Relaxed structures from a DFT study of an O vacancy holding one H in amorphous In-Ga-Zn oxide (In:Ga:Zn = 1:3:6)

They can include metastable forms and reference structures, such as a clean host or a free molecule. Learned potentials proposed many of the starting structures, and made any amorphous part.

A periodic cell (Ga21HIn7O83Zn42, charge +1), relaxed in r2SCAN:
154
Lattice="12.5908 0 0 0 12.5908 0 0 0 12.5908" pbc="T T T"
O 7.498 7.315 0.097
O 2.631 7.518 0.196
Zn 1.505 0.464 0.369
Ga 1.197 6.437 0.504
O 10.697 9.297 0.638
O 11.127 4.291 0.669
Zn 0.232 3.379 1.001
Zn 10.699 7.335 1.032
Ga 11.754 10.754 1.141
Ga 9.509 0.809 1.199
O 7.716 0.344 1.25
O 1.543 4.885 1.388
Zn 8.984 10.246 1.381
Zn 4.674 10.969 1.408
Ga 6.498 3.347 1.528
O 8.272 4.101 1.494
O 5.435 9.092 1.532
O 10.286 11.79 1.509
O 3.767 2.179 1.573
O 5.712 5.002 1.776
In 7.506 6.152 1.755
O 12.542 7.024 1.795
O 2.91 10.217 1.768
In 3.526 8.284 1.906
Zn 2.898 3.74 2.08
O 1.768 0.17 2.341
O 9.424 6.742 2.31
Zn 10.034 3.807 2.415
O 0.104 10.287 2.647
O 9.926 1.85 2.673
Zn 6.718 0.493 2.905
O 0.92 3.051 2.938
O 5.009 12.128 2.905
Zn 3.604 0.955 3.007
Zn 0.244 5.18 3.033
Ga 1.791 10.962 3.001
O 6.462 2.396 3.075
O 8.071 10.098 3.076
O 3.41 6.782 3.243
Zn 12.51 8.433 3.261
Zn 6.487 8.961 3.263
Zn 0.61 1.259 3.392
Zn 4.89 5.591 3.427
O 6.714 6.998 3.576
O 11.076 4.746 3.692
O 3.67 3.98 3.898
Ga 10.117 6.301 3.936
Ga 10.136 1.117 4.316
O 1.487 8.492 4.402
O 11.081 7.759 4.454
Ga 8.317 10.998 4.645
O 11.926 0.912 4.687
In 5.341 2.918 4.72
Zn 1.953 3.655 4.7
Ga 2.319 6.931 4.737
O 5.376 9.515 4.732
O 2.543 11.16 4.664
O 7.324 12.587 4.718
O 4.149 1.158 4.942
O 1.104 5.494 4.852
In 4.664 11.461 4.884
O 9.921 11.932 4.944
O 8.909 5.543 5.134
O 5.757 4.989 5.228
Ga 7.182 6.173 5.17
O 9.328 2.162 5.628
Zn 1.691 9.851 5.835
O 12.35 10.272 5.898
Ga 7.836 1.129 6.141
O 1.581 2.467 6.094
O 7.904 9.966 6.096
Zn 12.279 2.153 6.173
Zn 9.736 4.074 6.189
Ga 11.371 11.786 6.152
O 3.255 6.748 6.279
In 11.323 8.543 6.333
O 6.491 2.357 6.382
Zn 6.165 8.929 6.378
Zn 4.424 5.22 6.634
Zn 0.21 5.553 6.675
O 7.088 7.113 6.736
O 11.592 3.873 6.819
O 5.005 11.757 6.911
In 4.046 1.177 7.097
O 12.097 0.488 7.248
O 3.929 3.422 7.391
O 12.56 7.334 7.387
O 9.67 8.314 7.594
O 2.326 9.263 7.621
O 8.068 0.228 7.722
Zn 2.028 3.334 7.734
Ga 8.815 10.009 7.673
O 10.38 10.996 7.655
O 9.197 5.128 7.932
Ga 8.566 6.877 7.86
Ga 3.508 7.665 7.899
O 5.001 8.779 7.943
O 2.604 12.493 7.923
Zn 3.621 10.733 8.052
Zn 6.488 2.783 8.266
Ga 0.948 0.397 8.38
O 1.035 4.888 8.416
O 4.44 6.039 8.446
Zn 12.133 3.533 8.693
Zn 0.839 8.386 8.731
In 6.326 12.146 8.68
O 5.263 1.371 8.831
O 7.535 10.168 8.985
O 0.985 2.136 9.078
Zn 6.162 6.201 9.119
Zn 4.208 4.124 9.293
Ga 11.059 11.568 9.296
O 8.173 2.699 9.354
Zn 8.851 0.933 9.458
Ga 9.26 4.166 9.495
O 6.078 4.274 9.521
O 7.725 7.131 9.502
O 2.406 7.297 9.536
O 0.319 11.603 9.47
Zn 5.851 9.254 9.606
O 4.868 10.994 9.606
O 10.681 0.678 9.808
Ga 1.766 5.582 9.983
O 10.975 3.803 10.175
O 10.304 10.3 10.389
O 2.775 4.118 10.512
O 0.323 8.952 10.557
O 7.573 12.467 10.598
Zn 8.476 10.619 10.668
Zn 1.918 2.392 10.832
Zn 6.952 3.388 10.975
Ga 0.878 10.688 10.969
Zn 3.86 11.835 10.973
O 8.514 4.707 11.128
Zn 2.482 8.448 11.132
H 5.505 8.573 11.056
O 2.645 10.336 11.111
Zn 11.391 1.732 11.232
Zn 8.525 6.708 11.228
Zn 11.073 8.748 11.23
O 0.622 5.915 11.401
Zn 11.394 5.256 11.512
O 2.906 0.859 11.579
O 10.434 6.96 11.65
O 0.46 2.05 12.203
O 9.774 1.787 12.297
Ga 6.989 12.208 12.325
Zn 6.42 8.84 12.448
Zn 4.513 1.533 12.546
O 6.172 2.566 12.466
Zn 9.381 3.643 12.504
O 7.672 10.403 12.45
O 0.263 11.548 12.476
O 5.165 12.149 12.519

A periodic cell (Ga21HIn7O83Zn42, charge +1), relaxed in HSE06:
154
Lattice="12.5908 0 0 0 12.5908 0 0 0 12.5908" pbc="T T T"
O 7.471 7.279 0.089
O 2.628 7.521 0.2
Zn 1.516 0.465 0.368
Ga 1.2 6.436 0.504
O 10.71 9.3 0.645
O 11.131 4.289 0.661
Zn 0.244 3.391 0.98
Zn 10.7 7.336 1.031
Ga 11.762 10.754 1.141
Ga 9.501 0.806 1.209
O 7.716 0.325 1.25
O 1.551 4.887 1.377
Zn 8.994 10.259 1.387
Zn 4.682 10.966 1.435
Ga 6.503 3.359 1.529
O 8.272 4.104 1.502
O 5.438 9.088 1.538
O 10.299 11.795 1.495
O 3.721 2.158 1.564
O 5.718 5.009 1.78
In 7.507 6.148 1.757
O 12.547 7.024 1.788
O 2.922 10.202 1.794
In 3.541 8.279 1.888
Zn 2.904 3.741 2.083
O 1.764 0.162 2.349
O 9.416 6.742 2.301
Zn 10.041 3.79 2.416
O 0.109 10.285 2.643
O 9.903 1.837 2.687
Zn 6.719 0.499 2.912
O 0.924 3.065 2.929
O 5.012 12.125 2.932
Zn 3.61 0.952 3.015
Zn 0.248 5.178 3.033
Ga 1.789 10.961 3
O 6.426 2.398 3.063
O 8.088 10.099 3.088
O 3.423 6.815 3.253
Zn 12.506 8.431 3.258
Zn 6.501 8.96 3.271
Zn 0.607 1.273 3.376
Zn 4.892 5.601 3.429
O 6.731 6.994 3.573
O 11.072 4.757 3.675
O 3.68 3.983 3.895
Ga 10.107 6.299 3.922
Ga 10.138 1.11 4.327
O 11.06 7.759 4.444
O 1.455 8.473 4.431
Ga 8.334 11.004 4.65
O 7.38 0.018 4.704
O 11.924 0.942 4.67
In 5.343 2.926 4.72
Zn 1.958 3.66 4.692
Ga 2.321 6.934 4.739
O 5.39 9.525 4.733
O 2.536 11.142 4.665
O 1.114 5.497 4.849
In 4.637 11.441 4.886
O 9.946 11.922 4.949
O 4.155 1.173 4.952
O 8.91 5.537 5.123
O 5.756 4.996 5.225
Ga 7.187 6.166 5.165
O 9.34 2.158 5.636
Zn 1.664 9.845 5.839
O 12.322 10.249 5.948
Ga 7.839 1.147 6.137
O 1.58 2.48 6.088
O 7.913 9.983 6.1
Zn 12.284 2.15 6.165
Zn 9.736 4.074 6.194
Ga 11.351 11.765 6.19
O 3.25 6.747 6.283
In 11.318 8.506 6.319
O 6.515 2.391 6.362
Zn 6.176 8.93 6.377
Zn 4.422 5.221 6.636
Zn 0.215 5.543 6.677
O 7.108 7.117 6.719
O 11.593 3.871 6.823
O 4.994 11.759 6.895
In 4.037 1.172 7.086
O 12.104 0.48 7.235
O 3.922 3.419 7.393
O 12.539 7.321 7.393
O 9.67 8.316 7.578
O 2.331 9.261 7.622
O 8.043 0.251 7.721
Zn 2.021 3.325 7.736
Ga 8.818 10.006 7.674
O 10.356 11.023 7.687
O 9.19 5.132 7.936
Ga 8.567 6.88 7.858
Ga 3.514 7.665 7.894
O 5.001 8.776 7.934
O 2.595 12.503 7.908
Zn 3.613 10.743 8.05
Zn 6.486 2.778 8.258
Ga 0.941 0.397 8.376
O 1.037 4.883 8.421
O 4.448 6.047 8.444
Zn 12.132 3.538 8.696
Zn 0.845 8.376 8.72
In 6.319 12.149 8.663
O 5.262 1.362 8.794
O 7.539 10.175 8.978
O 0.979 2.13 9.074
Zn 6.166 6.186 9.137
Zn 4.203 4.136 9.283
Ga 11.054 11.573 9.32
O 8.168 2.705 9.355
Zn 8.836 0.936 9.457
Ga 9.253 4.168 9.495
O 6.069 4.266 9.522
O 7.731 7.124 9.496
O 2.407 7.288 9.53
O 0.312 11.618 9.483
Zn 5.847 9.272 9.588
O 4.869 11.009 9.593
O 10.666 0.679 9.819
Ga 1.765 5.579 9.983
O 10.966 3.821 10.166
O 10.301 10.304 10.401
O 2.771 4.115 10.503
O 0.326 8.959 10.548
O 7.561 12.462 10.6
Zn 8.47 10.624 10.662
Zn 1.921 2.381 10.826
Zn 6.946 3.393 10.975
H 5.512 8.577 11.048
Ga 0.884 10.687 10.964
Zn 3.869 11.819 10.989
O 8.514 4.701 11.128
Zn 2.476 8.44 11.127
O 2.645 10.328 11.102
Zn 11.38 1.724 11.248
Zn 8.525 6.701 11.229
Zn 11.082 8.754 11.236
O 0.629 5.919 11.401
Zn 11.397 5.267 11.504
O 2.917 0.856 11.575
O 10.432 6.967 11.649
O 0.463 2.043 12.201
O 9.774 1.791 12.32
Ga 6.99 12.192 12.327
O 6.167 2.581 12.475
Zn 9.384 3.65 12.51
Zn 6.43 8.829 12.461
O 7.678 10.396 12.45
O 0.28 11.533 12.479
O 5.17 12.138 12.532
Zn 4.518 1.529 12.559

A periodic cell (Ga21HIn7O83Zn42, net moment 1 μB), relaxed in r2SCAN:
154
Lattice="12.5908 0 0 0 12.5908 0 0 0 12.5908" pbc="T T T"
O 7.429 7.257 0.085
O 2.37 7.714 0.249
Zn 1.764 0.104 0.426
Ga 1.209 6.327 0.494
O 11.145 4.271 0.679
O 10.764 9.194 0.693
Zn 0.341 3.438 0.848
O 1.888 4.694 0.848
Zn 10.723 7.215 1.048
Ga 11.804 10.695 1.099
O 7.748 0.297 1.249
Ga 9.539 0.755 1.206
O 2.721 10.921 1.209
O 8.21 4.069 1.443
In 4.072 7.548 1.429
Zn 9.04 10.194 1.399
Zn 4.606 10.962 1.378
Ga 6.403 3.297 1.541
O 5.44 9.185 1.53
O 10.338 11.734 1.491
O 4.057 2.236 1.65
O 5.636 4.978 1.847
In 7.455 6.095 1.751
O 12.572 6.755 1.884
Zn 3.021 3.775 2.028
O 9.392 6.637 2.269
Zn 9.97 3.791 2.386
O 1.735 0.375 2.463
O 0.229 10.209 2.559
O 9.894 1.831 2.657
Ga 1.866 11.061 2.819
Zn 6.727 0.483 2.889
O 0.945 3.333 2.869
O 5.029 12.115 2.89
Zn 3.619 0.958 3.005
O 6.576 2.398 3.123
O 8.113 10.073 3.083
Zn 0.083 5.127 3.177
Zn 12.566 8.368 3.166
Zn 0.533 1.538 3.296
O 3.348 6.828 3.261
Zn 6.479 8.982 3.261
Zn 4.834 5.62 3.542
O 6.701 7 3.582
O 10.908 4.67 3.799
O 3.69 3.956 3.901
Ga 10.026 6.297 3.938
Ga 10.126 1.157 4.323
O 10.997 7.79 4.302
O 2.64 10.954 4.476
O 11.916 1.103 4.606
Ga 8.352 10.994 4.642
In 5.362 2.897 4.704
Zn 2.001 3.681 4.733
O 1.14 8.328 4.716
O 7.343 12.571 4.711
Ga 2.265 6.924 4.753
O 5.441 9.524 4.764
O 4.166 1.133 4.947
O 1.076 5.452 4.908
In 4.705 11.453 4.868
O 9.957 11.957 4.948
O 8.872 5.621 5.213
Ga 7.138 6.21 5.207
O 5.752 4.985 5.262
O 9.28 2.188 5.612
Zn 1.702 9.891 5.792
O 12.362 10.312 5.982
Ga 7.82 1.132 6.132
O 1.617 2.48 6.107
Zn 9.752 4.079 6.148
O 7.931 9.969 6.09
Zn 12.31 2.184 6.152
In 11.517 8.444 6.165
Ga 11.311 11.761 6.238
O 3.261 6.729 6.268
O 6.451 2.326 6.395
Zn 6.188 8.957 6.417
Zn 4.391 5.184 6.655
Zn 0.209 5.491 6.728
O 11.58 3.848 6.848
O 7.079 7.119 6.798
O 5.022 11.734 6.906
In 4.079 1.159 7.101
O 12.096 0.516 7.197
O 3.952 3.405 7.43
O 9.769 8.275 7.449
O 12.514 7.252 7.451
O 2.325 9.248 7.59
Ga 8.873 9.915 7.642
O 8.083 0.263 7.719
O 10.328 11.039 7.712
Zn 2.06 3.28 7.793
Ga 8.659 6.865 7.811
O 2.596 12.458 7.846
O 9.2 5.096 7.906
Ga 3.503 7.654 7.888
O 4.991 8.777 7.948
Zn 3.624 10.712 8.086
Ga 0.945 0.369 8.331
Zn 6.481 2.767 8.283
O 1.032 4.826 8.43
O 4.469 6.052 8.441
Zn 12.14 3.451 8.716
Zn 0.839 8.374 8.694
In 6.37 12.126 8.658
O 5.281 1.336 8.843
O 7.581 10.107 8.946
Zn 6.234 6.235 9
O 1.006 2.077 9.09
Zn 4.239 4.178 9.331
Ga 11.047 11.528 9.346
O 8.175 2.687 9.359
O 0.304 11.563 9.391
Zn 8.884 0.937 9.461
Ga 9.264 4.157 9.477
O 6.114 4.304 9.496
O 7.819 7.114 9.465
O 2.394 7.258 9.512
Zn 5.877 9.24 9.594
O 4.932 10.984 9.594
O 10.706 0.648 9.839
Ga 1.735 5.549 9.987
O 10.966 3.811 10.152
O 10.331 10.244 10.433
O 2.76 4.077 10.475
O 0.312 8.934 10.521
Zn 8.492 10.561 10.631
O 7.636 12.416 10.578
O 2.647 10.316 10.827
Zn 1.927 2.337 10.886
Ga 0.881 10.677 10.895
Zn 6.96 3.419 10.972
H 5.579 8.572 11.045
Zn 3.914 11.771 10.994
O 8.538 4.69 11.128
Zn 2.384 8.441 11.094
Zn 8.507 6.684 11.232
Zn 11.472 1.55 11.328
Zn 11.104 8.682 11.254
O 0.562 5.961 11.355
Zn 11.37 5.221 11.483
O 2.97 0.817 11.594
O 10.414 6.926 11.678
O 0.508 1.955 12.222
O 9.808 1.735 12.304
Ga 7.05 12.17 12.309
O 6.184 2.57 12.44
O 7.756 10.368 12.446
O 0.211 11.53 12.377
Zn 4.554 1.49 12.548
Zn 9.393 3.587 12.489
Zn 6.471 8.871 12.457
O 5.239 12.133 12.478

A periodic cell (Ga21HIn7O83Zn42, net moment 1 μB), relaxed in HSE06:
154
Lattice="12.5908 0 0 0 12.5908 0 0 0 12.5908" pbc="T T T"
O 7.429 7.248 0.091
O 2.394 7.706 0.24
Zn 1.781 0.101 0.442
Ga 1.217 6.34 0.491
O 11.157 4.276 0.659
O 10.77 9.208 0.684
Zn 0.353 3.445 0.83
O 1.883 4.713 0.868
Zn 10.726 7.23 1.043
Ga 11.805 10.701 1.099
Ga 9.526 0.755 1.221
O 2.716 10.935 1.234
O 7.744 0.283 1.254
O 8.248 4.08 1.446
In 4.09 7.527 1.415
Zn 9.043 10.205 1.405
Zn 4.599 10.958 1.398
Ga 6.469 3.311 1.542
O 5.432 9.181 1.535
O 10.341 11.741 1.482
O 3.967 2.185 1.649
O 5.68 4.97 1.844
In 7.474 6.103 1.755
O 12.576 6.773 1.869
Zn 3.014 3.761 2.027
O 9.397 6.663 2.274
Zn 10.007 3.78 2.379
O 1.703 0.361 2.486
O 0.217 10.213 2.558
O 9.88 1.824 2.671
Ga 1.847 11.061 2.832
Zn 6.714 0.476 2.897
O 0.938 3.333 2.864
O 5.021 12.103 2.92
Zn 3.595 0.935 3.03
O 6.547 2.391 3.109
O 8.12 10.071 3.093
Zn 0.103 5.143 3.167
Zn 12.567 8.373 3.181
Zn 0.518 1.545 3.303
O 3.382 6.819 3.252
Zn 6.478 8.978 3.264
Zn 4.858 5.602 3.528
O 6.722 6.994 3.579
O 10.927 4.691 3.773
O 3.703 3.949 3.898
Ga 10.033 6.297 3.932
Ga 10.112 1.151 4.335
O 11.01 7.775 4.33
O 2.624 10.961 4.487
O 11.897 1.119 4.608
Ga 8.36 10.995 4.644
In 5.362 2.891 4.701
Zn 2.001 3.693 4.715
Ga 2.299 6.924 4.738
O 1.196 8.333 4.67
O 7.388 12.587 4.702
O 5.444 9.529 4.766
O 1.095 5.467 4.898
In 4.675 11.431 4.876
O 9.971 11.946 4.944
O 4.171 1.14 4.963
O 8.878 5.606 5.192
Ga 7.149 6.197 5.196
O 5.763 4.976 5.257
O 9.283 2.182 5.627
Zn 1.682 9.868 5.787
O 12.337 10.28 5.981
Ga 7.818 1.136 6.136
O 1.594 2.499 6.086
O 7.937 9.982 6.094
Zn 12.296 2.185 6.157
Zn 9.738 4.08 6.167
In 11.457 8.443 6.193
Ga 11.314 11.748 6.234
O 3.271 6.728 6.265
O 6.462 2.34 6.382
Zn 6.191 8.951 6.413
Zn 4.404 5.184 6.653
Zn 0.215 5.5 6.717
O 7.088 7.124 6.769
O 11.572 3.859 6.851
O 5.018 11.735 6.896
In 4.085 1.153 7.097
O 12.107 0.496 7.186
O 3.939 3.396 7.423
O 12.502 7.266 7.434
O 9.742 8.281 7.47
O 2.334 9.248 7.585
Ga 8.864 9.932 7.649
O 8.064 0.269 7.725
O 10.327 11.04 7.709
Zn 2.044 3.277 7.773
Ga 8.626 6.872 7.82
O 2.597 12.475 7.842
O 9.161 5.105 7.907
Ga 3.512 7.651 7.882
O 4.994 8.769 7.947
Zn 3.621 10.72 8.082
Ga 0.947 0.374 8.326
Zn 6.487 2.759 8.28
O 1.037 4.835 8.422
O 4.469 6.045 8.44
Zn 12.14 3.477 8.72
Zn 0.851 8.368 8.68
In 6.362 12.127 8.655
O 5.284 1.329 8.819
O 7.578 10.122 8.95
O 0.997 2.08 9.078
Zn 6.219 6.2 9.051
Zn 4.221 4.162 9.31
Ga 11.051 11.53 9.337
O 8.175 2.692 9.361
O 0.304 11.58 9.398
Zn 8.873 0.939 9.47
Ga 9.246 4.17 9.476
O 6.093 4.279 9.511
O 7.797 7.107 9.473
O 2.398 7.256 9.503
Zn 5.869 9.254 9.586
O 4.927 10.996 9.586
O 10.694 0.636 9.85
Ga 1.742 5.55 9.98
O 10.951 3.868 10.128
O 10.326 10.247 10.412
O 2.751 4.075 10.467
O 0.315 8.944 10.507
Zn 8.493 10.573 10.633
O 7.625 12.418 10.588
O 2.643 10.318 10.838
Zn 1.927 2.322 10.877
Ga 0.882 10.68 10.892
Zn 6.953 3.412 10.981
H 5.577 8.57 11.045
Zn 3.916 11.767 11.004
O 8.526 4.684 11.13
Zn 2.383 8.441 11.089
Zn 8.507 6.679 11.238
Zn 11.108 8.698 11.248
Zn 11.475 1.486 11.362
O 0.58 5.968 11.353
Zn 11.382 5.249 11.466
O 2.977 0.816 11.594
O 10.414 6.941 11.671
O 0.51 1.951 12.219
O 9.817 1.731 12.327
Ga 7.047 12.157 12.317
O 7.758 10.366 12.446
O 0.214 11.526 12.376
O 6.19 2.572 12.464
Zn 9.422 3.593 12.476
Zn 6.473 8.863 12.474
O 5.242 12.122 12.49
Zn 4.56 1.481 12.575

A periodic cell (Ga21HIn7O83Zn42, charge -1), relaxed in r2SCAN:
154
Lattice="12.5908 0 0 0 12.5908 0 0 0 12.5908" pbc="T T T"
O 2.485 7.638 0.234
Zn 1.486 0.479 0.296
Ga 1.237 6.348 0.517
O 10.717 9.246 0.716
O 11.109 4.33 0.766
Zn 0.342 3.496 0.945
O 1.852 4.735 1.04
Zn 10.752 7.272 1.079
O 7.712 0.25 1.224
Ga 9.487 0.795 1.171
Ga 11.76 10.734 1.151
In 7.448 6.349 1.439
Zn 8.964 10.256 1.363
Zn 4.68 10.969 1.375
O 3.59 2.155 1.471
Ga 6.474 3.383 1.513
O 5.402 9.082 1.476
O 10.288 11.781 1.489
O 8.172 4.218 1.555
O 5.378 4.872 1.67
Zn 3.466 4.039 1.769
O 2.917 10.267 1.816
O 12.57 6.793 1.912
In 3.479 8.312 1.909
O 1.716 0.22 2.296
O 9.385 6.74 2.285
Zn 9.94 3.807 2.456
O 0.124 10.254 2.647
O 9.869 1.83 2.659
Zn 6.725 0.502 2.887
O 5.001 12.151 2.873
Zn 3.638 1.05 2.978
O 6.409 2.397 3.043
O 0.643 3.294 2.979
Ga 1.765 11.042 3.002
O 8.067 10.107 3.078
Zn 0.564 1.433 3.16
Zn 12.556 5.156 3.237
Zn 12.581 8.394 3.229
Zn 6.452 8.99 3.213
O 3.385 6.803 3.255
Zn 4.91 5.654 3.417
O 6.601 6.99 3.443
O 3.708 3.949 3.807
O 10.734 4.712 3.975
Ga 9.956 6.432 3.962
Ga 10.209 1.061 4.283
O 11.143 7.741 4.391
O 12.008 0.957 4.543
O 1.473 8.465 4.467
Zn 1.992 3.641 4.564
Ga 8.327 11.023 4.645
O 7.381 0.045 4.697
In 5.348 2.962 4.731
O 5.378 9.539 4.713
O 2.511 11.18 4.672
Ga 2.318 6.905 4.772
O 4.198 1.157 4.915
O 1.101 5.468 4.863
In 4.633 11.481 4.851
O 9.982 11.89 4.952
Ga 7.013 6.383 5.132
O 5.724 5.061 5.217
O 8.814 6.065 5.335
O 9.38 2.129 5.539
Zn 10.085 3.941 5.929
Zn 1.688 9.866 5.859
O 12.335 10.234 5.945
Ga 7.85 1.218 6.127
Zn 12.576 2.006 6.072
O 1.866 2.437 6.07
O 7.897 9.979 6.071
O 3.226 6.715 6.336
In 11.398 8.454 6.297
Ga 11.308 11.689 6.277
O 6.542 2.479 6.364
Zn 6.124 9.012 6.425
O 11.9 3.72 6.712
Zn 4.517 5.281 6.74
Zn 0.284 5.51 6.71
O 6.967 7.18 6.787
O 4.947 11.757 6.88
In 3.921 1.196 7.066
O 12.15 0.442 7.183
Ga 8.724 6.569 7.358
O 0.006 7.278 7.405
O 9.67 8.192 7.436
O 3.964 3.517 7.5
O 9.515 4.85 7.539
O 2.264 9.259 7.641
Ga 8.818 9.854 7.642
O 8.053 0.312 7.706
Zn 2.036 3.381 7.756
O 10.33 10.947 7.753
Ga 3.485 7.681 7.938
O 4.895 8.904 7.931
O 2.562 12.461 7.978
Zn 3.627 10.704 8.079
Zn 6.361 2.85 8.293
Ga 0.902 0.37 8.453
O 1.006 4.882 8.48
O 4.575 6.186 8.506
In 6.323 12.119 8.601
O 5.233 1.331 8.731
Zn 12.036 3.545 8.661
Zn 0.82 8.379 8.784
O 7.498 10.107 8.884
O 0.951 2.144 9.058
O 8.276 6.215 9.164
O 8.108 2.831 9.339
Zn 6.309 6.315 9.343
Zn 4.162 4.362 9.384
Ga 9.105 4.42 9.357
Ga 10.943 11.576 9.418
Zn 8.764 1.052 9.459
O 6.011 4.321 9.63
O 2.377 7.311 9.577
O 4.919 10.994 9.639
O 0.205 11.646 9.556
Zn 5.742 9.168 9.693
O 10.605 0.737 9.783
Ga 1.657 5.638 10.047
O 10.851 3.924 10.103
O 0.092 8.975 10.464
O 10.173 10.355 10.53
O 2.71 4.194 10.56
Zn 8.296 10.483 10.615
O 7.56 12.428 10.577
O 6.811 7.806 10.738
Zn 1.888 2.444 10.818
Zn 3.8 11.839 10.919
Zn 6.97 3.407 11.004
O 2.583 10.339 10.99
Ga 0.819 10.584 10.961
Zn 8.434 6.753 11.11
Zn 3.067 8.462 11.13
H 4.675 8.617 11.113
Zn 11.328 1.811 11.194
O 8.469 4.731 11.252
Zn 10.954 8.75 11.267
O 0.481 5.962 11.435
O 2.881 0.881 11.515
Zn 11.263 5.272 11.502
O 10.276 6.984 11.728
O 0.404 2.082 12.173
O 9.74 1.835 12.313
Ga 6.961 12.123 12.293
Zn 4.503 1.51 12.531
O 6.176 2.534 12.48
O 7.607 10.281 12.458
O 0.276 11.498 12.486
O 5.136 12.141 12.484
Zn 9.353 3.69 12.562
Zn 6.558 8.476 12.574

A periodic cell (Ga21HIn7O83Zn42, charge -1), relaxed in HSE06:
154
Lattice="12.5908 0 0 0 12.5908 0 0 0 12.5908" pbc="T T T"
O 2.495 7.629 0.242
Zn 1.512 0.476 0.311
Ga 1.243 6.346 0.516
O 11.111 4.332 0.747
O 10.733 9.255 0.714
Zn 0.343 3.504 0.933
O 1.859 4.737 1.033
Zn 10.752 7.277 1.071
Ga 11.766 10.741 1.149
O 7.708 0.24 1.233
Ga 9.473 0.792 1.192
In 7.463 6.343 1.445
Zn 8.975 10.255 1.37
Zn 4.688 10.964 1.401
O 3.59 2.139 1.481
Ga 6.479 3.391 1.517
O 5.405 9.077 1.484
O 10.294 11.785 1.479
O 8.177 4.218 1.552
O 5.375 4.867 1.668
Zn 3.47 4.024 1.763
O 2.926 10.253 1.838
O 12.575 6.797 1.902
In 3.495 8.307 1.894
O 1.712 0.216 2.316
O 9.389 6.75 2.282
Zn 9.945 3.802 2.448
O 0.13 10.258 2.639
O 9.853 1.824 2.674
Zn 6.721 0.511 2.9
O 5.001 12.15 2.9
Zn 3.636 1.042 2.993
O 6.4 2.405 3.045
O 0.641 3.292 2.962
Ga 1.768 11.037 3.004
O 8.082 10.098 3.089
Zn 0.553 1.434 3.175
Zn 12.557 5.155 3.238
Zn 12.576 8.397 3.231
Zn 6.462 8.981 3.22
O 3.401 6.833 3.265
Zn 4.908 5.655 3.41
O 6.61 6.979 3.44
O 3.712 3.95 3.807
O 10.734 4.723 3.958
Ga 9.955 6.436 3.953
Ga 10.193 1.059 4.295
O 11.132 7.747 4.391
O 11.988 0.974 4.547
O 1.461 8.459 4.473
Zn 1.988 3.658 4.551
Ga 8.334 11.021 4.648
O 7.414 0.053 4.691
In 5.344 2.963 4.727
O 5.39 9.553 4.713
O 2.51 11.168 4.674
Ga 2.322 6.912 4.769
O 4.198 1.166 4.935
O 1.104 5.482 4.858
In 4.615 11.469 4.86
O 9.99 11.885 4.952
Ga 7.019 6.361 5.121
O 5.722 5.053 5.213
O 8.815 6.059 5.316
O 9.373 2.126 5.548
Zn 10.058 3.949 5.933
Zn 1.667 9.857 5.859
O 1.824 2.457 6.043
O 12.315 10.218 5.965
Ga 7.844 1.22 6.129
Zn 12.543 2.019 6.082
O 7.9 9.995 6.08
O 3.223 6.719 6.333
In 11.382 8.44 6.292
Ga 11.303 11.682 6.279
O 6.534 2.476 6.354
Zn 6.129 9.011 6.42
O 11.869 3.738 6.723
Zn 4.505 5.277 6.733
Zn 0.283 5.513 6.71
O 6.97 7.181 6.757
O 4.956 11.757 6.874
In 3.952 1.19 7.071
O 12.15 0.43 7.18
Ga 8.702 6.576 7.358
O 12.574 7.281 7.406
O 9.658 8.195 7.42
O 3.945 3.5 7.487
O 9.443 4.849 7.522
O 2.275 9.261 7.638
Ga 8.817 9.858 7.645
O 8.039 0.328 7.714
Zn 2.018 3.363 7.739
O 10.321 10.956 7.752
Ga 3.493 7.679 7.934
O 4.899 8.898 7.928
O 2.569 12.482 7.96
Zn 3.634 10.709 8.074
Zn 6.386 2.839 8.292
Ga 0.908 0.373 8.437
O 1.014 4.88 8.472
O 4.576 6.181 8.496
In 6.327 12.117 8.603
O 5.25 1.325 8.72
Zn 12.032 3.562 8.671
Zn 0.829 8.373 8.774
O 7.507 10.118 8.889
O 0.943 2.14 9.054
O 8.269 6.227 9.166
O 8.113 2.836 9.351
Zn 4.16 4.349 9.355
Ga 9.089 4.437 9.353
Zn 6.297 6.303 9.37
Ga 10.954 11.569 9.407
Zn 8.765 1.057 9.468
O 6.004 4.312 9.621
O 2.381 7.303 9.568
O 4.921 11.004 9.63
O 0.213 11.659 9.553
Zn 5.744 9.173 9.684
O 10.601 0.716 9.807
Ga 1.666 5.63 10.038
O 10.829 4.008 10.066
O 2.711 4.184 10.542
O 0.104 8.992 10.453
O 10.181 10.349 10.51
Zn 8.312 10.504 10.617
O 7.557 12.427 10.59
O 6.794 7.8 10.735
Zn 1.894 2.429 10.81
Zn 3.816 11.824 10.94
Zn 6.957 3.421 11.008
O 2.581 10.343 11.007
Ga 0.823 10.596 10.957
Zn 8.43 6.75 11.112
Zn 3.052 8.459 11.128
H 4.673 8.625 11.119
Zn 11.351 1.688 11.264
O 8.452 4.733 11.256
Zn 10.971 8.759 11.264
O 0.501 5.964 11.43
O 2.898 0.879 11.52
Zn 11.271 5.301 11.479
O 10.276 7.001 11.723
O 0.42 2.062 12.185
O 9.753 1.827 12.34
Ga 6.966 12.11 12.303
Zn 4.516 1.504 12.546
O 6.178 2.541 12.49
Zn 9.368 3.693 12.543
O 7.619 10.281 12.46
O 0.277 11.505 12.482
O 5.145 12.129 12.501
Zn 6.56 8.472 12.574
